Relaxed surfaces of Y3Si4AlGe (I41md)

Miller indices refer to the conventional cell with roughly a = 4.0 Å, c = 44.8 Å. A slab's termination, or an adsorbate's site, needn't be the most stable one. Unless it was free, the lattice is the bulk crystal's, which may come from another functional.

A (001) slab (4 Al, 4 Ge, 16 Si and 12 Y atoms), relaxed in r2SCAN with the first 22 atoms held:
36
Lattice="5.7006 0 0 0 5.7006 0 0 0 37.466" pbc="T T F"
Y 1.425 1.425 12.424
Y 4.275 4.275 12.424
Al 4.275 1.425 13.73
Al 1.425 4.275 13.73
Si 2.85 0 15.012
Si 0 2.85 15.012
Y 0 0 16.217
Y 2.85 2.85 16.217
Si 2.85 0 17.378
Si 0 2.85 17.378
Ge 1.425 1.425 18.733
Ge 4.275 4.275 18.733
Y 4.275 1.425 20.001
Y 1.425 4.275 20.001
Si 1.425 1.425 21.193
Si 4.275 4.275 21.193
Si 0 0 22.391
Si 2.85 2.85 22.391
Y 2.85 0 23.507
Y 0 2.85 23.507
Al 0 0 24.812
Al 2.85 2.85 24.812
Ge 0 0 7.794
Y 2.85 0 9.066
Y 0 2.85 9.067
Si 2.85 2.85 9.921
Si 0 0 10.141
Si 4.25 1.452 11.303
Si 1.451 4.249 11.303
Si 4.327 1.476 26.073
Si 1.374 4.224 26.073
Y 1.477 1.373 27.275
Y 4.223 4.328 27.275
Si 4.287 1.435 28.413
Si 1.413 4.265 28.413
Ge 0 2.85 29.696

A (001) slab (2 Al, 2 Ge, 8 Si and 6 Y atoms), relaxed in r2SCAN with the first 10 atoms held:
18
Lattice="4.031 0 0 0 4.031 0 0 0 36.1114" pbc="T T F"
Y 0 2.015 12.424
Al 2.015 0 13.73
Si 2.015 2.015 15.012
Y 0 0 16.217
Si 2.015 2.015 17.378
Ge 0 2.015 18.733
Y 2.015 0 20.001
Si 0 2.015 21.193
Si 0 0 22.391
Y 2.015 2.015 23.507
Ge 0 0 7.704
Y 2.015 2.015 8.959
Si 0 0 10.061
Si 2.015 0 11.317
Al 0 0 24.79
Si 2.015 0 26.077
Y 0 2.015 27.307
Si 2.015 0 28.372

A (1 0 15) slab (10 Al, 10 Ge, 40 Si and 30 Y atoms), relaxed in r2SCAN with the first 26 atoms held:
90
Lattice="4.031 0 0 -2.0155 37.4875 0 0 0 25.9263" pbc="T T F"
Y 2.015 20.205 10.956
Si 2.015 5.313 11.097
Ge 0 17.83 11.126
Si 2.015 30.311 11.105
Si 2.015 13.779 12.417
Si 0 1.354 12.514
Al 0 26.301 12.454
Y 2.015 23.904 12.592
Y 0 11.466 12.672
Y 0 36.511 12.744
Si 2.015 9.129 12.892
Si 0 21.619 12.884
Ge 2.015 34.136 12.913
Al 2.015 6.745 13.049
Si 2.015 31.71 13.013
Si 0 19.285 13.11
Y 0 4.347 13.188
Y 2.015 16.954 13.34
Y 0 29.397 13.268
Si 2.015 2.062 13.48
Ge 0 14.58 13.509
Si 2.015 27.06 13.488
Si 2.015 10.528 14.8
Al 0 23.051 14.837
Si 2.015 35.591 14.897
Y 2.015 20.653 14.976
Al 0.001 32.826 7.645
Si 0 7.926 7.724
Si 2.016 20.303 7.806
Ge 0.002 3.379 8.061
Al 2.015 13.45 8.077
Si 2.015 15.948 8.128
Si 0.002 28.242 8.075
Y 2.017 30.557 8.106
Y 2.015 5.715 8.222
Y 0 18.165 8.242
Si 0 0.924 8.311
Si 0.001 25.854 8.268
Ge 0.001 21.447 8.449
Y 0 11.073 8.619
Si 2.017 33.853 8.59
Si 2.016 8.778 8.654
Y 2.017 23.673 8.714
Y 0 36.172 8.797
Si 0 4.598 10.138
Al 0 29.524 10.112
Si 2.015 17.03 10.162
Y 2.016 27.213 10.219
Y 2.016 2.331 10.344
Y 0 14.815 10.336
Si 2.015 12.551 10.401
Ge -0.001 0.019 10.547
Si 0.002 24.948 10.467
Al 2.016 10.103 10.695
Si 0.001 22.552 10.71
Si 2.017 35.037 10.681
Y 0 7.711 10.872
Y 0 32.735 10.937
Y 0 33.135 15.005
Y 0 8.156 15.059
Ge 2.015 30.813 15.226
Si 2.015 5.816 15.27
Si -0.002 18.295 15.25
Si 2.015 28.326 15.441
Al 2.015 3.383 15.48
Si 0.001 15.884 15.51
Y -0.001 1.046 15.604
Y 2.015 13.57 15.643
Y 0 26.082 15.661
Ge 0 11.315 15.774
Si 2.015 23.806 15.838
Si 0 36.263 15.912
Y 2.016 17.124 17.179
Y 0 29.678 17.181
Y 0 4.745 17.303
Si 2.015 6.97 17.372
Al 0 19.503 17.432
Si 2.015 31.882 17.472
Si 0 14.876 17.631
Si 2.016 2.457 17.669
Y 2.015 10.193 17.686
Ge 2.015 27.454 17.711
Y 2.015 34.995 17.725
Y 0 22.699 17.812
Si -0.001 12.497 17.861
Si 2.015 24.985 17.859
Al 2.014 0.012 18.116
Si 2.016 20.556 18.131
Si 0 32.851 18.152
Ge 0 7.987 18.284

A (1 0 21) slab (12 Al, 12 Ge, 48 Si and 36 Y atoms), relaxed in r2SCAN with the first 36 atoms held:
108
Lattice="4.031 0 0 -2.0155 47.778 0 0 0 25.4595" pbc="T T F"
Si 0 2.531 11.399
Si 2.015 18.452 11.39
Y 0 20.755 11.444
Ge 0 34.395 11.422
Y 2.015 4.875 11.531
Si 0 7.2 11.625
Y 2.015 36.769 11.61
Al 2.015 23.147 11.665
Si 0 39.107 11.732
Ge 0 9.613 11.89
Si 2.015 25.527 11.867
Si 0 41.449 11.858
Y 2.015 43.752 11.911
Y 0 27.871 11.999
Y 2.015 11.987 12.078
Si 2.015 30.196 12.093
Al 0 46.143 12.133
Si 0 14.326 12.199
Si 2.015 14.881 13.26
Y 0 17.185 13.314
Ge 0 30.824 13.292
Si 2.015 46.738 13.269
Y 2.015 1.304 13.401
Si 0 3.629 13.495
Al 2.015 19.576 13.535
Y 2.015 33.198 13.48
Si 0 35.537 13.602
Si 2.015 21.956 13.737
Si 0 37.878 13.728
Ge 0 6.043 13.76
Y 2.015 40.181 13.781
Y 2.015 8.416 13.948
Y 0 24.301 13.869
Si 2.015 26.625 13.963
Al 0 42.572 14.003
Si 0 10.755 14.069
Si 2.015 25.901 7.71
Ge 0 41.842 7.705
Al 2.015 30.526 7.764
Si 0 10.074 7.867
Y 0 28.067 7.947
Si 0 46.356 7.926
Si 0 14.591 7.95
Si 2.015 0.938 8.105
Y 2.015 12.266 8.148
Ge 0 17.013 8.082
Y 2.015 44.083 8.06
Al 2.015 5.51 8.249
Si 2.015 32.98 8.204
Si 0 21.473 8.351
Si 2.015 37.38 8.447
Y 0 3.217 8.457
Y 2.015 19.241 8.562
Y 0 35.157 8.614
Si 0 6.273 9.424
Si 2.015 22.131 9.44
Ge 0 38.24 9.448
Y 0 24.486 9.461
Y 2.015 8.675 9.695
Y 2.015 40.52 9.669
Si 0 11.002 9.94
Al 2.015 26.857 9.856
Si 2.015 29.308 9.943
Si 0 42.791 9.863
Ge 0 13.412 10.049
Si 0 45.161 9.977
Y 2.015 47.414 10.088
Y 2.015 15.675 10.209
Y 0 31.568 10.216
Al 2.015 1.921 10.295
Si 0 17.898 10.319
Si 2.015 33.789 10.353
Ge 0 27.242 15.048
Si 2.015 43.153 15.101
Si 2.015 11.272 15.18
Y 0 13.524 15.179
Y 2.015 29.506 15.228
Y 0 45.4 15.254
Al 2.015 15.841 15.42
Si 0 31.823 15.434
Si 2.015 47.614 15.392
Ge 0 2.264 15.472
Si 2.015 18.239 15.515
Y 2.015 36.414 15.528
Si 0 34.202 15.574
Y 2.015 4.597 15.787
Y 0 20.608 15.818
Si 2.015 22.959 15.88
Si 0 6.884 16.069
Al 0 38.609 16.221
Y 0 9.804 16.832
Y 2.015 25.893 16.792
Si 2.015 39.671 16.896
Y 0 41.779 16.898
Si 2.015 7.6 17.042
Ge 0 23.56 17.109
Y 2.015 0.985 17.283
Si 0 28.153 17.261
Y 2.015 32.846 17.294
Si 2.015 44.013 17.277
Y 0 16.995 17.409
Si 0 30.542 17.396
Al 2.015 12.195 17.521
Si 2.015 14.663 17.478
Ge 2.015 46.443 17.518
Si 0 3.186 17.626
Si 2.015 19.19 17.613
Al 0 35.299 17.784
